Relaxed surfaces of Sc3SbGe6Te12 (P-1)

Miller indices refer to the conventional cell with roughly a = 7.3 Å, b = 8.4 Å, c = 11.2 Å, alpha = 100.9°, beta = 70.9°, gamma = 90.0°. A slab's termination, or an adsorbate's site, needn't be the most stable one. Unless it was free, the lattice is the bulk crystal's, which may come from another functional.

A (101) slab (12 Ge, 2 Sb, 6 Sc and 24 Te atoms), relaxed in r2SCAN+rVV10:
44
Lattice="8.411 0 0 -2.0826 10.9458 0 0 0 28.2697" pbc="T T F"
Ge -0.052 6.697 7.451
Te 2.027 4.92 7.701
Te 6.363 4.9 7.848
Sc 0.015 3.12 8.606
Te 2.09 0.994 8.964
Te 6.428 0.975 8.966
Ge 6.401 10.2 9.634
Ge 2.17 9.984 9.659
Te -0.002 7.773 10.034
Te 4.329 7.814 10.057
Sb 2.181 5.8 10.545
Sc 6.359 5.785 10.604
Te 4.313 3.727 11.206
Te -0.003 3.756 11.321
Ge 6.352 1.524 11.762
Ge 2.221 1.704 11.753
Te 2.207 10.583 12.304
Te 6.355 10.602 12.433
Sc 4.324 8.47 12.879
Te 6.394 6.563 13.43
Te 2.227 6.642 13.537
Ge 4.3 4.776 13.818
Ge 0.121 4.182 14.451
Te 2.193 2.316 14.732
Te 6.437 2.395 14.84
Sc 0.096 0.489 15.391
Te 4.394 9.302 15.837
Te 0.131 9.321 15.965
Ge 2.199 7.254 16.516
Ge 6.479 7.434 16.508
Te 4.423 5.203 16.948
Te 0.107 5.232 17.064
Sb 2.239 3.159 17.724
Sc 6.472 3.174 17.666
Te 0.091 1.144 18.212
Te 4.422 1.185 18.236
Ge 4.348 9.704 18.636
Ge 0.168 9.92 18.611
Te 2.33 7.964 19.305
Te 6.403 7.984 19.303
Sc 4.405 5.838 19.663
Te 6.468 4.059 20.421
Te 2.393 4.039 20.568
Ge 4.472 2.262 20.818

A (100) slab (12 Ge, 2 Sb, 6 Sc and 24 Te atoms), relaxed in r2SCAN+rVV10:
44
Lattice="8.411 0 0 -2.0478 10.8626 0 0 0 28.7273" pbc="T T F"
Ge 2.243 1.116 7.717
Ge 4.293 4.952 7.872
Ge 6.4 8.394 7.871
Te 2.096 3.587 9.046
Te 0.061 0.091 9.098
Te 6.392 3.672 9.109
Te 0.026 7.28 9.218
Te 2.174 10.788 9.156
Te 4.268 7.286 9.255
Sc 6.363 6.048 10.836
Sc 0.055 9.716 10.753
Sb 4.259 2.342 10.875
Sc 0.028 2.508 10.925
Te 2.056 1.204 12.556
Te 6.427 1.236 12.567
Te 0.036 4.856 12.555
Te 4.279 4.919 12.563
Te 2.152 8.514 12.627
Te 6.406 8.485 12.611
Ge 6.323 3.697 14.007
Ge 0.112 7.407 14.105
Ge 4.273 7.434 14.328
Ge 2.195 10.746 14.399
Ge 6.356 10.773 14.623
Ge 2.193 3.621 14.72
Te 0.062 9.695 16.116
Te 4.316 9.667 16.1
Te 4.237 2.399 16.164
Te 0.068 2.462 16.172
Te 2.088 6.082 16.16
Te 6.46 6.114 16.171
Sc 0.077 4.81 17.802
Sc 2.152 1.269 17.891
Sb 4.256 4.976 17.852
Sc 6.413 8.464 17.974
Te 0.079 0.038 19.51
Te 4.247 0.031 19.472
Te 2.124 3.646 19.618
Te 0.044 7.227 19.629
Te 4.293 7.392 19.572
Te 6.42 3.731 19.682
Ge 4.223 2.365 20.855
Ge 0.068 9.786 20.856
Ge 6.272 6.202 21.01

A (010) slab (24 Ge, 4 Sb, 12 Sc and 48 Te atoms), relaxed in r2SCAN+rVV10:
88
Lattice="11.0539 0 0 4.7812 14.0137 0 0 0 31.391" pbc="T T F"
Te 11.837 4.988 7.796
Te 14.155 12.026 7.773
Sb 5.361 13.688 7.757
Ge 9.663 3.335 8.397
Te 7.071 1.351 8.476
Ge 11.667 9.898 8.508
Te 9.477 8.329 8.563
Te 4.783 4.931 9.16
Te 7.117 12.007 9.162
Ge 2.459 3.568 9.473
Ge 4.691 10.407 9.548
Te 13.465 8.308 9.807
Te 10.963 1.33 9.987
Sc 11.146 6.51 10.083
Sc 13.325 13.616 10.103
Ge 6.256 2.859 10.528
Te 8.739 4.762 10.549
Te 11.072 11.732 10.586
Ge 8.779 9.631 10.888
Te 6.304 8.156 11.25
Te 3.956 1.104 11.278
Sc 3.935 6.342 11.46
Sc 6.404 13.43 11.599
Te 1.603 4.693 11.843
Te 15.029 11.746 11.805
Ge 12.619 10.056 12.296
Ge 10.073 3.057 12.41
Te 7.872 1.05 12.615
Te 10.29 8.075 12.575
Sc 7.88 6.392 12.963
Sc 10.289 13.384 13
Te 5.581 4.608 13.192
Te 7.955 11.629 13.241
Ge 3.19 2.39 13.617
Ge 5.562 9.464 13.617
Te 0.754 0.983 13.921
Te 3.155 8.002 13.878
Te 9.435 4.452 14.619
Te 11.885 11.457 14.65
Ge 7.172 2.695 14.884
Ge 9.664 9.82 15.05
Te 4.795 0.848 15.338
Te 7.183 7.878 15.295
Sb 4.768 6.146 15.646
Sb 7.078 13.154 15.745
Te 2.27 4.439 16.053
Te 4.663 11.422 16.096
Ge 13.237 9.48 16.341
Ge 10.947 2.591 16.507
Te 11.015 7.843 16.741
Te 8.684 0.835 16.772
Te 6.311 4.304 17.47
Te 8.692 11.298 17.513
Ge 3.875 2.897 17.774
Ge 6.284 9.836 17.774
Te 1.484 0.678 18.199
Te 3.891 7.672 18.15
Sc 12.611 5.916 18.391
Sc 15.021 12.909 18.428
Te 10.247 4.236 18.776
Te 12.61 11.225 18.816
Ge 8.046 2.23 18.981
Ge 10.281 9.244 19.095
Te 5.462 0.594 19.548
Te 7.871 7.555 19.586
Sc 5.443 5.871 19.792
Sc 7.911 12.959 19.931
Te 3.109 4.182 20.113
Te 5.543 11.144 20.141
Ge 14.121 9.669 20.503
Te 9.38 0.524 20.842
Te 11.828 7.569 20.805
Ge 11.863 2.427 20.863
Sc 9.575 5.684 21.288
Sc 11.754 12.79 21.308
Te 7.156 3.956 21.404
Te 9.435 10.992 21.584
Ge 7.156 8.893 21.843
Ge 4.606 1.718 21.918
Te 2.282 0.355 22.231
Te 4.729 7.293 22.229
Te 13.423 10.971 22.828
Te 11.048 3.936 22.915
Ge 11.233 9.403 22.883
Ge 8.456 1.951 22.994
Te 6.282 0.299 23.595
Sb 6.485 5.612 23.634
Te 8.745 7.275 23.618

A (10-1) slab (18 Ge, 3 Sb, 9 Sc and 36 Te atoms), relaxed in r2SCAN+rVV10:
66
Lattice="8.411 0 0 -2.0129 15.0266 0 0 0 29.3804" pbc="T T F"
Te 1.989 0.162 7.508
Te 6.384 0.478 7.487
Ge 0.033 12.449 7.473
Te 6.403 5.999 8.232
Sc 6.354 3.154 8.371
Te 2.175 6.146 8.391
Ge 6.372 9.195 8.95
Ge 2.181 8.768 8.973
Te 2.146 12.075 9.212
Te 6.372 12.086 9.25
Sb 2.183 14.989 9.457
Sc 6.38 14.96 9.545
Te 0.048 2.884 10.143
Te 4.194 3.012 10.07
Ge 0.073 5.768 10.208
Ge 4.343 5.929 10.194
Te 0.005 8.903 10.802
Te 4.377 8.88 10.773
Sc 0.094 11.9 11.249
Te 0.009 14.738 11.703
Te 4.318 14.755 11.716
Ge 6.269 2.525 11.946
Ge 2.127 2.865 12.603
Te 2.062 5.674 12.623
Te 6.423 5.75 12.595
Sc 6.37 8.621 13.048
Te 6.442 11.543 13.377
Te 2.161 11.566 13.391
Ge 2.187 14.331 13.726
Ge 6.349 14.524 14.091
Te 4.202 2.405 14.412
Te 0.023 2.471 14.384
Sc 0.035 5.411 14.69
Sb 4.24 5.411 14.69
Te 0.047 8.351 14.996
Te 4.279 8.416 14.969
Ge 0.119 11.324 15.289
Ge 4.281 11.518 15.654
Te 0.026 14.305 16.004
Te 4.307 14.282 15.99
Sc 2.11 2.201 16.332
Te 2.057 5.072 16.785
Te 6.418 5.147 16.757
Ge 6.354 7.957 16.777
Ge 2.212 8.297 17.435
Te 2.15 11.094 17.664
Te 6.458 11.11 17.677
Sc 6.373 13.949 18.131
Te 0.064 1.918 18.578
Te 4.104 1.941 18.607
Ge 4.138 4.893 19.186
Ge -0.003 5.053 19.173
Te 0.022 7.938 19.238
Te 4.287 7.81 19.311
Sc 0.088 10.888 19.835
Sb 4.284 10.859 19.924
Te 0.096 13.762 20.13
Te 4.322 13.774 20.169
Ge 2.109 1.627 20.431
Ge 6.3 2.053 20.407
Te 6.306 4.675 20.989
Sc 2.127 7.667 21.009
Te 2.078 4.823 21.149
Te 2.096 10.344 21.894
Te 6.492 10.66 21.873
Ge 6.435 13.399 21.908
